Relaxed structures from a DFT study of Zn on Ni's site at the 1/2⟨110⟩ edge dislocation in Ni (Fm-3m)

They can include metastable forms and reference structures, such as a clean host or a free molecule. Learned potentials proposed many of the starting structures, and made any amorphous part.

The defect in the dipole's cell (Ni743Zn, net moment 476.8 μB), relaxed in RPBE with the first 504 atoms held:
744
Lattice="39.1815 0 0 0.065 24.6281 2.177 0 0 8.7077" pbc="T T T"
Ni 5.108 1.244 0.644
Ni 7.734 1.296 0.631
Ni 10.379 1.299 0.629
Ni 13.014 1.258 0.639
Ni 28.683 6.847 0.636
Ni 23.668 6.92 0.636
Ni 26.174 6.865 0.636
Ni 31.193 6.863 0.636
Ni 33.701 6.915 0.635
Ni 21.172 7.009 0.636
Ni 36.202 7.001 0.634
Ni 18.698 7.128 0.649
Ni 38.684 7.111 0.64
Ni 33.866 0.796 0.716
Ni 36.464 0.9 0.699
Ni 39.068 1.021 0.682
Ni 2.495 1.144 0.663
Ni 15.633 1.165 0.658
Ni 1.95 7.242 0.672
Ni 16.267 7.271 0.694
Ni 4.35 7.377 0.751
Ni 13.881 7.39 0.792
Ni 6.726 7.414 0.866
Ni 9.112 7.386 0.933
Ni 11.504 7.396 0.901
Ni 17.029 3.124 1.344
Ni 3.725 3.226 1.322
Ni 14.4 3.247 1.309
Ni 6.372 3.305 1.284
Ni 9.052 3.316 1.261
Ni 11.738 3.307 1.273
Ni 32.53 2.794 1.404
Ni 35.106 2.874 1.392
Ni 37.691 2.981 1.375
Ni 1.107 3.103 1.352
Ni 24.971 8.947 1.364
Ni 27.45 8.913 1.356
Ni 29.931 8.911 1.356
Ni 32.411 8.943 1.363
Ni 22.498 9.021 1.375
Ni 34.887 9.013 1.372
Ni 20.04 9.131 1.393
Ni 37.35 9.117 1.386
Ni 0.614 9.246 1.412
Ni 17.6 9.268 1.424
Ni 34.765 15.207 1.408
Ni 3.046 9.382 1.454
Ni 15.171 9.404 1.471
Ni 5.475 9.473 1.51
Ni 12.743 9.474 1.529
Ni 37.196 15.342 1.452
Ni 0.458 15.472 1.48
Ni 2.919 15.581 1.495
Ni 15.308 15.595 1.495
Ni 5.393 15.655 1.505
Ni 7.874 15.692 1.512
Ni 10.355 15.694 1.513
Ni 12.835 15.663 1.506
Ni 7.901 9.487 1.557
Ni 10.321 9.48 1.565
Ni 7.706 5.32 1.839
Ni 10.4 5.315 1.826
Ni 4.979 5.29 1.928
Ni 13.115 5.297 1.888
Ni 18.449 5.08 2.047
Ni 2.304 5.186 2.016
Ni 15.824 5.208 1.991
Ni 26.131 4.813 2.101
Ni 28.675 4.793 2.104
Ni 31.219 4.811 2.102
Ni 23.583 4.872 2.093
Ni 33.765 4.868 2.095
Ni 21.026 4.964 2.076
Ni 36.318 4.956 2.081
Ni 38.884 5.065 2.058
Ni 31.156 10.986 2.083
Ni 33.618 11.035 2.101
Ni 36.073 11.129 2.122
Ni 38.519 11.255 2.146
Ni 6.521 23.87 2.143
Ni 9.123 23.899 2.14
Ni 11.729 23.88 2.143
Ni 1.777 11.389 2.175
Ni 16.441 11.41 2.183
Ni 4.22 11.498 2.208
Ni 13.998 11.509 2.219
Ni 6.668 11.551 2.242
Ni 35.863 17.345 2.189
Ni 38.304 17.478 2.225
Ni 1.602 17.592 2.234
Ni 4.101 17.68 2.233
Ni 6.608 17.737 2.232
Ni 11.627 17.743 2.233
Ni 14.134 17.693 2.233
Ni 9.118 17.758 2.233
Ni 35.293 23.446 2.207
Ni 37.903 23.568 2.189
Ni 1.325 23.69 2.171
Ni 3.924 23.797 2.155
Ni 14.329 23.814 2.152
Ni 9.111 11.559 2.261
Ni 11.552 11.55 2.251
Ni 1.19 1.083 2.85
Ni 3.801 1.199 2.83
Ni 14.324 1.217 2.825
Ni 6.419 1.277 2.813
Ni 9.055 1.302 2.806
Ni 11.7 1.285 2.81
Ni 29.938 6.85 2.813
Ni 24.92 6.888 2.813
Ni 27.428 6.852 2.813
Ni 32.447 6.885 2.813
Ni 22.418 6.961 2.812
Ni 34.953 6.954 2.812
Ni 19.931 7.065 2.817
Ni 37.446 7.053 2.812
Ni 0.732 7.174 2.829
Ni 17.476 7.196 2.843
Ni 34.812 13.142 2.85
Ni 35.164 0.845 2.885
Ni 37.765 0.959 2.868
Ni 3.156 7.313 2.882
Ni 15.07 7.342 2.914
Ni 37.253 13.266 2.881
Ni 0.512 13.399 2.909
Ni 2.961 13.516 2.931
Ni 15.26 13.531 2.935
Ni 5.305 19.762 2.947
Ni 7.85 19.805 2.942
Ni 10.393 19.809 2.942
Ni 12.938 19.773 2.947
Ni 5.539 7.412 2.986
Ni 12.693 7.405 3.028
Ni 5.42 13.593 2.951
Ni 7.882 13.627 2.967
Ni 10.342 13.628 2.97
Ni 12.802 13.6 2.956
Ni 36.792 19.465 3.01
Ni 0.195 19.583 2.977
Ni 2.755 19.685 2.958
Ni 7.917 7.398 3.088
Ni 10.31 7.385 3.107
Ni 7.709 3.316 3.446
Ni 10.396 3.313 3.439
Ni 38.988 3.041 3.541
Ni 18.335 3.058 3.535
Ni 2.413 3.166 3.515
Ni 15.718 3.189 3.505
Ni 5.044 3.275 3.48
Ni 13.074 3.287 3.467
Ni 26.21 8.926 3.536
Ni 28.69 8.908 3.532
Ni 31.171 8.923 3.536
Ni 23.733 8.979 3.546
Ni 33.65 8.973 3.544
Ni 31.243 2.767 3.585
Ni 33.817 2.83 3.576
Ni 36.397 2.925 3.561
Ni 21.267 9.072 3.56
Ni 36.121 9.061 3.555
Ni 18.818 9.197 3.583
Ni 38.576 9.179 3.574
Ni 1.832 9.315 3.608
Ni 16.385 9.34 3.623
Ni 35.98 15.273 3.609
Ni 38.416 15.409 3.645
Ni 3.975 21.765 3.647
Ni 6.55 21.832 3.638
Ni 11.697 21.841 3.638
Ni 14.274 21.78 3.647
Ni 9.123 21.859 3.636
Ni 4.26 9.437 3.658
Ni 13.957 9.45 3.677
Ni 6.689 9.487 3.714
Ni 9.111 9.482 3.743
Ni 11.531 9.481 3.729
Ni 1.686 15.53 3.666
Ni 4.155 15.623 3.677
Ni 14.072 15.634 3.678
Ni 6.633 15.678 3.686
Ni 9.115 15.697 3.69
Ni 11.595 15.683 3.687
Ni 35.373 21.423 3.711
Ni 37.983 21.548 3.684
Ni 1.394 21.666 3.663
Ni 9.055 5.318 4.001
Ni 11.751 5.312 4.023
Ni 6.346 5.315 4.052
Ni 14.48 5.262 4.12
Ni 19.742 5.019 4.241
Ni 37.598 5.008 4.248
Ni 0.997 5.125 4.218
Ni 17.145 5.144 4.201
Ni 3.63 5.245 4.156
Ni 24.858 4.838 4.275
Ni 27.404 4.798 4.28
Ni 29.947 4.797 4.28
Ni 32.491 4.835 4.277
Ni 22.306 4.915 4.263
Ni 35.04 4.909 4.266
Ni 32.387 11.005 4.269
Ni 34.847 11.077 4.288
Ni 37.297 11.19 4.31
Ni 0.557 11.322 4.337
Ni 17.661 11.343 4.344
Ni 34.66 17.274 4.329
Ni 2.625 23.747 4.339
Ni 5.222 23.839 4.325
Ni 15.63 23.765 4.337
Ni 7.821 23.89 4.318
Ni 10.426 23.895 4.318
Ni 13.029 23.852 4.323
Ni 2.998 11.449 4.368
Ni 5.444 11.532 4.402
Ni 12.774 11.536 4.413
Ni 15.22 11.467 4.377
Ni 7.89 11.559 4.431
Ni 10.331 11.557 4.436
Ni 37.078 17.414 4.389
Ni 0.359 17.538 4.409
Ni 2.849 17.64 4.411
Ni 5.354 17.713 4.409
Ni 12.881 17.723 4.41
Ni 7.863 17.752 4.409
Ni 10.373 17.755 4.41
Ni 33.986 23.393 4.394
Ni 36.598 23.506 4.375
Ni 39.206 23.63 4.357
Ni 39.068 1.021 5.036
Ni 2.495 1.144 5.017
Ni 5.109 1.244 4.998
Ni 15.633 1.165 5.012
Ni 7.734 1.296 4.985
Ni 10.379 1.299 4.983
Ni 13.014 1.258 4.993
Ni 28.683 6.847 4.99
Ni 23.668 6.92 4.989
Ni 26.174 6.865 4.99
Ni 31.193 6.863 4.99
Ni 33.701 6.915 4.989
Ni 21.172 7.009 4.99
Ni 36.202 7.001 4.988
Ni 18.698 7.128 5.003
Ni 38.684 7.111 4.994
Ni 1.95 7.242 5.026
Ni 16.267 7.271 5.048
Ni 33.589 13.097 5.01
Ni 36.033 13.2 5.043
Ni 33.866 0.796 5.069
Ni 36.464 0.9 5.053
Ni 4.35 7.376 5.105
Ni 13.881 7.39 5.146
Ni 38.473 13.333 5.073
Ni 1.735 13.461 5.097
Ni 4.189 13.56 5.118
Ni 6.651 13.615 5.137
Ni 9.112 13.63 5.148
Ni 11.572 13.618 5.142
Ni 14.032 13.571 5.123
Ni 1.477 19.636 5.143
Ni 4.031 19.727 5.128
Ni 14.212 19.741 5.128
Ni 6.578 19.788 5.12
Ni 9.122 19.812 5.119
Ni 11.665 19.796 5.121
Ni 6.726 7.414 5.22
Ni 35.48 19.403 5.214
Ni 38.089 19.525 5.168
Ni 9.112 7.386 5.287
Ni 11.504 7.395 5.255
Ni 6.372 3.305 5.638
Ni 9.051 3.316 5.615
Ni 11.738 3.307 5.626
Ni 35.106 2.874 5.746
Ni 37.691 2.981 5.728
Ni 1.107 3.103 5.706
Ni 17.029 3.124 5.698
Ni 3.725 3.226 5.675
Ni 14.4 3.247 5.663
Ni 24.971 8.947 5.717
Ni 27.45 8.913 5.71
Ni 29.931 8.911 5.71
Ni 32.411 8.943 5.716
Ni 22.498 9.021 5.729
Ni 34.887 9.013 5.726
Ni 20.04 9.131 5.746
Ni 37.35 9.117 5.739
Ni 32.53 2.794 5.758
Ni 0.614 9.246 5.765
Ni 17.6 9.268 5.778
Ni 3.046 9.382 5.808
Ni 15.171 9.404 5.825
Ni 34.765 15.207 5.761
Ni 37.196 15.342 5.806
Ni 0.458 15.472 5.834
Ni 2.919 15.581 5.849
Ni 15.308 15.595 5.849
Ni 0.1 21.609 5.85
Ni 2.686 21.719 5.832
Ni 5.263 21.803 5.819
Ni 12.985 21.815 5.818
Ni 7.837 21.851 5.813
Ni 10.41 21.855 5.814
Ni 5.475 9.473 5.864
Ni 7.901 9.487 5.911
Ni 10.321 9.48 5.919
Ni 12.743 9.474 5.883
Ni 5.393 15.655 5.858
Ni 7.874 15.692 5.866
Ni 10.355 15.694 5.867
Ni 12.835 15.663 5.86
Ni 36.681 21.485 5.874
Ni 7.706 5.32 6.193
Ni 10.4 5.315 6.18
Ni 13.115 5.297 6.241
Ni 15.824 5.208 6.345
Ni 4.98 5.29 6.282
Ni 23.583 4.872 6.447
Ni 33.765 4.868 6.449
Ni 21.026 4.964 6.43
Ni 36.318 4.956 6.435
Ni 18.449 5.08 6.401
Ni 38.884 5.065 6.412
Ni 2.304 5.186 6.37
Ni 31.156 10.986 6.437
Ni 26.131 4.813 6.455
Ni 28.675 4.793 6.458
Ni 31.219 4.811 6.456
Ni 33.618 11.035 6.455
Ni 36.073 11.129 6.476
Ni 38.519 11.255 6.5
Ni 1.777 11.389 6.529
Ni 16.441 11.41 6.537
Ni 35.863 17.345 6.543
Ni 37.903 23.568 6.542
Ni 1.325 23.69 6.525
Ni 3.924 23.797 6.508
Ni 14.329 23.814 6.506
Ni 6.521 23.87 6.497
Ni 9.123 23.899 6.494
Ni 11.729 23.88 6.496
Ni 4.22 11.498 6.562
Ni 13.998 11.509 6.572
Ni 6.668 11.551 6.596
Ni 9.111 11.559 6.614
Ni 11.552 11.55 6.605
Ni 38.304 17.478 6.579
Ni 1.602 17.592 6.588
Ni 4.101 17.68 6.587
Ni 6.608 17.737 6.586
Ni 11.627 17.743 6.587
Ni 14.134 17.693 6.587
Ni 9.118 17.758 6.587
Ni 35.293 23.446 6.561
Ni 35.164 0.845 7.239
Ni 37.765 0.959 7.222
Ni 1.19 1.083 7.204
Ni 3.801 1.199 7.184
Ni 14.324 1.217 7.179
Ni 6.419 1.277 7.167
Ni 9.056 1.302 7.16
Ni 11.699 1.285 7.164
Ni 29.938 6.85 7.167
Ni 24.92 6.888 7.167
Ni 27.428 6.852 7.167
Ni 32.447 6.885 7.167
Ni 22.418 6.961 7.166
Ni 34.953 6.954 7.166
Ni 19.931 7.065 7.171
Ni 37.446 7.053 7.167
Ni 0.732 7.174 7.183
Ni 17.476 7.196 7.197
Ni 3.156 7.313 7.236
Ni 34.812 13.142 7.204
Ni 37.253 13.266 7.235
Ni 15.07 7.342 7.268
Ni 5.539 7.412 7.34
Ni 0.512 13.399 7.263
Ni 2.961 13.516 7.285
Ni 15.26 13.531 7.289
Ni 5.42 13.593 7.305
Ni 7.882 13.627 7.321
Ni 10.342 13.628 7.324
Ni 12.802 13.6 7.31
Ni 0.195 19.583 7.331
Ni 2.755 19.685 7.312
Ni 5.305 19.762 7.3
Ni 7.85 19.805 7.296
Ni 10.393 19.809 7.296
Ni 12.938 19.773 7.301
Ni 7.917 7.398 7.442
Ni 12.694 7.405 7.382
Ni 36.792 19.465 7.364
Ni 10.31 7.385 7.461
Ni 5.044 3.275 7.834
Ni 7.709 3.316 7.8
Ni 10.396 3.314 7.793
Ni 13.074 3.287 7.821
Ni 31.243 2.767 7.939
Ni 33.817 2.83 7.93
Ni 36.397 2.925 7.915
Ni 38.988 3.041 7.895
Ni 18.335 3.058 7.889
Ni 2.413 3.167 7.869
Ni 15.718 3.19 7.859
Ni 26.21 8.926 7.89
Ni 28.69 8.908 7.886
Ni 31.171 8.923 7.89
Ni 23.733 8.979 7.9
Ni 33.65 8.973 7.898
Ni 21.267 9.072 7.914
Ni 36.121 9.061 7.909
Ni 18.818 9.197 7.937
Ni 38.576 9.179 7.928
Ni 1.832 9.315 7.962
Ni 16.385 9.34 7.977
Ni 4.26 9.437 8.012
Ni 13.957 9.45 8.031
Ni 35.98 15.273 7.963
Ni 38.416 15.409 7.999
Ni 1.686 15.53 8.02
Ni 4.155 15.623 8.031
Ni 14.072 15.634 8.032
Ni 6.633 15.678 8.04
Ni 9.115 15.697 8.045
Ni 11.595 15.683 8.042
Ni 37.984 21.548 8.038
Ni 1.394 21.666 8.017
Ni 3.975 21.765 8.001
Ni 6.55 21.832 7.992
Ni 11.697 21.841 7.992
Ni 14.274 21.78 8.001
Ni 9.123 21.859 7.99
Ni 6.689 9.487 8.068
Ni 9.111 9.482 8.098
Ni 11.531 9.481 8.083
Ni 35.373 21.423 8.065
Ni 6.346 5.315 8.406
Ni 9.054 5.318 8.355
Ni 11.751 5.312 8.377
Ni 3.63 5.245 8.51
Ni 14.48 5.262 8.474
Ni 24.858 4.838 8.629
Ni 27.404 4.798 8.634
Ni 29.947 4.797 8.635
Ni 32.491 4.835 8.631
Ni 22.306 4.915 8.617
Ni 35.04 4.909 8.62
Ni 19.742 5.019 8.595
Ni 37.598 5.008 8.602
Ni 0.997 5.125 8.572
Ni 17.145 5.144 8.556
Ni 32.387 11.005 8.623
Ni 34.847 11.077 8.642
Ni 37.297 11.19 8.664
Ni 0.557 11.322 8.691
Ni 17.661 11.343 8.698
Ni 2.998 11.449 8.722
Ni 15.22 11.467 8.731
Ni 34.66 17.274 8.683
Ni 37.078 17.414 8.743
Ni 33.986 23.393 8.749
Ni 36.598 23.506 8.729
Ni 39.206 23.63 8.711
Ni 2.625 23.747 8.694
Ni 5.222 23.839 8.679
Ni 15.63 23.765 8.691
Ni 7.821 23.89 8.672
Ni 10.426 23.895 8.672
Ni 13.029 23.852 8.677
Ni 5.444 11.532 8.757
Ni 12.774 11.536 8.767
Ni 7.89 11.559 8.785
Ni 10.331 11.557 8.79
Ni 0.359 17.538 8.763
Ni 2.85 17.64 8.765
Ni 5.354 17.713 8.763
Ni 12.881 17.723 8.764
Ni 7.863 17.752 8.763
Ni 10.373 17.755 8.764
Ni 33.589 13.097 9.364
Ni 36.033 13.2 9.397
Ni 38.473 13.333 9.427
Ni 1.735 13.461 9.452
Ni 4.189 13.56 9.472
Ni 6.651 13.615 9.491
Ni 9.112 13.63 9.502
Ni 11.572 13.618 9.496
Ni 14.032 13.571 9.477
Ni 38.089 19.525 9.522
Ni 1.477 19.636 9.497
Ni 4.031 19.727 9.482
Ni 14.212 19.741 9.482
Ni 6.578 19.788 9.475
Ni 9.121 19.812 9.473
Ni 11.665 19.796 9.475
Ni 35.48 19.403 9.569
Ni 36.681 21.485 10.228
Ni 0.1 21.609 10.204
Ni 2.686 21.719 10.186
Ni 5.263 21.803 10.173
Ni 12.985 21.815 10.173
Ni 7.837 21.851 10.168
Ni 10.41 21.855 10.168
Ni 26.06 0.732 0.723
Ni 28.667 0.709 0.728
Ni 31.27 0.731 0.726
Ni 23.46 0.803 0.712
Ni 20.857 0.911 0.696
Ni 18.247 1.04 0.678
Ni 25.068 15.13 1.348
Ni 24.807 2.797 1.402
Ni 27.382 2.753 1.408
Ni 29.956 2.752 1.409
Ni 22.227 2.881 1.389
Ni 19.636 2.994 1.37
Ni 32.336 15.126 1.352
Ni 22.637 15.207 1.405
Ni 20.21 15.355 1.45
Ni 17.768 15.489 1.479
Ni 28.704 17.219 1.935
Ni 26.314 17.207 1.98
Ni 31.092 17.192 1.991
Ni 23.775 11.04 2.103
Ni 26.235 10.989 2.083
Ni 28.695 10.974 2.074
Ni 21.321 11.139 2.126
Ni 23.927 17.193 2.106
Ni 33.468 17.216 2.103
Ni 18.879 11.273 2.152
Ni 21.545 17.355 2.185
Ni 19.107 17.493 2.223
Ni 16.631 17.608 2.232
Ni 27.419 23.32 2.241
Ni 30.056 23.311 2.239
Ni 24.773 23.355 2.223
Ni 32.68 23.352 2.227
Ni 22.147 23.463 2.207
Ni 19.536 23.585 2.187
Ni 16.93 23.71 2.169
Ni 16.94 1.104 2.846
Ni 27.478 13.048 2.788
Ni 29.919 13.045 2.789
Ni 25.034 13.07 2.815
Ni 32.365 13.066 2.815
Ni 27.362 0.712 2.902
Ni 29.97 0.714 2.905
Ni 24.76 0.759 2.896
Ni 32.569 0.758 2.899
Ni 22.16 0.852 2.881
Ni 19.553 0.974 2.865
Ni 22.587 13.146 2.851
Ni 20.148 13.279 2.883
Ni 17.709 13.417 2.911
Ni 20.632 19.479 3.012
Ni 18.045 19.6 2.977
Ni 15.486 19.701 2.957
Ni 23.274 19.347 3.106
Ni 34.151 19.347 3.077
Ni 26.061 19.294 3.222
Ni 28.737 19.288 3.224
Ni 31.434 19.287 3.181
Ni 26.28 15.124 3.499
Ni 28.701 15.122 3.478
Ni 31.122 15.116 3.503
Ni 28.669 2.746 3.586
Ni 23.518 2.835 3.573
Ni 26.095 2.769 3.582
Ni 20.934 2.935 3.557
Ni 23.853 15.152 3.559
Ni 33.55 15.156 3.557
Ni 21.425 15.281 3.607
Ni 18.991 15.424 3.644
Ni 16.54 15.546 3.665
Ni 24.709 21.317 3.74
Ni 32.742 21.321 3.747
Ni 22.061 21.433 3.71
Ni 19.45 21.564 3.683
Ni 16.855 21.684 3.662
Ni 27.399 21.297 3.781
Ni 30.077 21.291 3.78
Ni 27.506 17.217 4.121
Ni 29.9 17.209 4.128
Ni 25.123 17.199 4.21
Ni 32.279 17.188 4.223
Ni 25.004 11.009 4.27
Ni 27.465 10.978 4.253
Ni 29.925 10.976 4.254
Ni 22.547 11.084 4.292
Ni 20.099 11.204 4.315
Ni 22.744 17.273 4.326
Ni 20.332 17.426 4.386
Ni 17.872 17.554 4.407
Ni 15.384 17.654 4.41
Ni 26.088 23.323 4.404
Ni 28.735 23.307 4.419
Ni 31.37 23.324 4.412
Ni 23.463 23.397 4.387
Ni 20.843 23.519 4.374
Ni 18.233 23.648 4.355
Ni 20.858 0.911 5.05
Ni 18.248 1.039 5.032
Ni 28.699 13.044 4.961
Ni 23.81 13.101 5.01
Ni 26.257 13.056 4.975
Ni 31.141 13.05 4.977
Ni 21.367 13.21 5.044
Ni 26.061 0.731 5.077
Ni 28.665 0.706 5.08
Ni 31.27 0.73 5.08
Ni 23.46 0.802 5.066
Ni 18.929 13.349 5.075
Ni 16.486 13.479 5.1
Ni 16.765 19.654 5.143
Ni 21.935 19.411 5.214
Ni 19.331 19.541 5.167
Ni 24.659 19.311 5.325
Ni 32.797 19.306 5.307
Ni 27.405 19.289 5.398
Ni 30.081 19.285 5.389
Ni 22.227 2.881 5.743
Ni 19.637 2.994 5.723
Ni 25.068 15.132 5.703
Ni 27.493 15.121 5.659
Ni 29.911 15.118 5.662
Ni 32.336 15.126 5.705
Ni 24.807 2.797 5.756
Ni 27.382 2.752 5.761
Ni 29.955 2.751 5.763
Ni 22.638 15.212 5.762
Ni 20.21 15.355 5.804
Ni 17.768 15.489 5.833
Ni 18.15 21.627 5.849
Ni 15.563 21.736 5.831
Ni 26.047 21.296 5.937
Ni 31.413 21.297 5.943
Ni 23.381 21.367 5.897
Ni 34.061 21.365 5.905
Ni 20.753 21.499 5.874
Ni 28.737 21.293 5.964
Ni 26.314 17.201 6.33
Ni 28.704 17.217 6.289
Ni 31.092 17.192 6.345
Ni 26.235 10.989 6.437
Ni 28.695 10.974 6.428
Ni 23.936 17.219 6.446
Ni 23.775 11.04 6.457
Ni 21.321 11.139 6.479
Ni 18.879 11.273 6.506
Ni 33.467 17.216 6.457
Ni 21.545 17.353 6.541
Ni 19.538 23.584 6.541
Ni 16.93 23.71 6.523
Ni 19.107 17.493 6.577
Ni 16.631 17.608 6.586
Ni 27.405 23.308 6.59
Ni 30.054 23.309 6.593
Ni 24.773 23.357 6.571
Ni 32.68 23.352 6.581
Ni 22.156 23.454 6.558
Ni 27.479 13.046 7.142
Ni 29.92 13.045 7.143
Ni 24.76 0.76 7.25
Ni 22.159 0.855 7.235
Ni 19.554 0.974 7.218
Ni 16.941 1.104 7.199
Ni 22.587 13.146 7.205
Ni 25.034 13.069 7.168
Ni 32.365 13.066 7.169
Ni 20.148 13.279 7.237
Ni 27.363 0.715 7.256
Ni 29.968 0.712 7.258
Ni 32.568 0.758 7.253
Ni 17.709 13.417 7.265
Ni 18.045 19.6 7.33
Ni 15.486 19.701 7.311
Ni 23.258 19.348 7.414
Ni 34.151 19.347 7.431
Ni 20.629 19.478 7.362
Ni 26.05 19.29 7.532
Ni 31.434 19.287 7.533
Ni 28.736 19.288 7.575
Ni 28.702 15.123 7.832
Ni 28.669 2.747 7.94
Ni 23.518 2.835 7.927
Ni 26.095 2.769 7.937
Ni 20.933 2.936 7.911
Ni 26.284 15.112 7.851
Ni 31.122 15.116 7.857
Ni 23.851 15.155 7.908
Ni 33.551 15.156 7.911
Ni 21.424 15.28 7.961
Ni 18.99 15.424 7.997
Ni 16.54 15.546 8.019
Ni 19.449 21.564 8.038
Ni 16.855 21.684 8.016
Ni 24.709 21.335 8.081
Ni 27.386 21.292 8.134
Ni 30.077 21.29 8.134
Ni 32.742 21.321 8.101
Ni 22.068 21.431 8.065
Ni 27.505 17.218 8.474
Ni 29.9 17.209 8.483
Ni 25.004 11.009 8.623
Ni 27.465 10.978 8.607
Ni 29.925 10.976 8.608
Ni 22.547 11.084 8.645
Ni 25.128 17.171 8.55
Ni 32.279 17.188 8.577
Ni 20.099 11.203 8.669
Ni 22.746 17.275 8.678
Ni 20.332 17.427 8.74
Ni 23.463 23.4 8.745
Ni 20.846 23.518 8.726
Ni 18.233 23.648 8.708
Ni 17.872 17.553 8.76
Ni 15.383 17.654 8.764
Ni 26.087 23.325 8.762
Ni 28.731 23.304 8.769
Ni 31.37 23.324 8.765
Ni 28.699 13.045 9.316
Ni 26.257 13.053 9.33
Ni 31.141 13.051 9.331
Ni 23.81 13.1 9.364
Ni 21.367 13.208 9.398
Ni 18.929 13.35 9.428
Ni 16.486 13.479 9.454
Ni 19.326 19.541 9.521
Ni 16.764 19.654 9.497
Ni 21.917 19.411 9.563
Zn 24.661 19.311 9.68
Ni 27.421 19.292 9.75
Ni 30.087 19.285 9.742
Ni 32.796 19.306 9.661
Ni 27.491 15.124 10.013
Ni 29.911 15.118 10.016
Ni 20.751 21.5 10.226
Ni 18.149 21.628 10.203
Ni 15.562 21.736 10.185
Ni 26.073 21.323 10.306
Ni 28.739 21.294 10.315
Ni 31.415 21.298 10.297
Ni 23.366 21.387 10.264
Ni 34.061 21.366 10.259
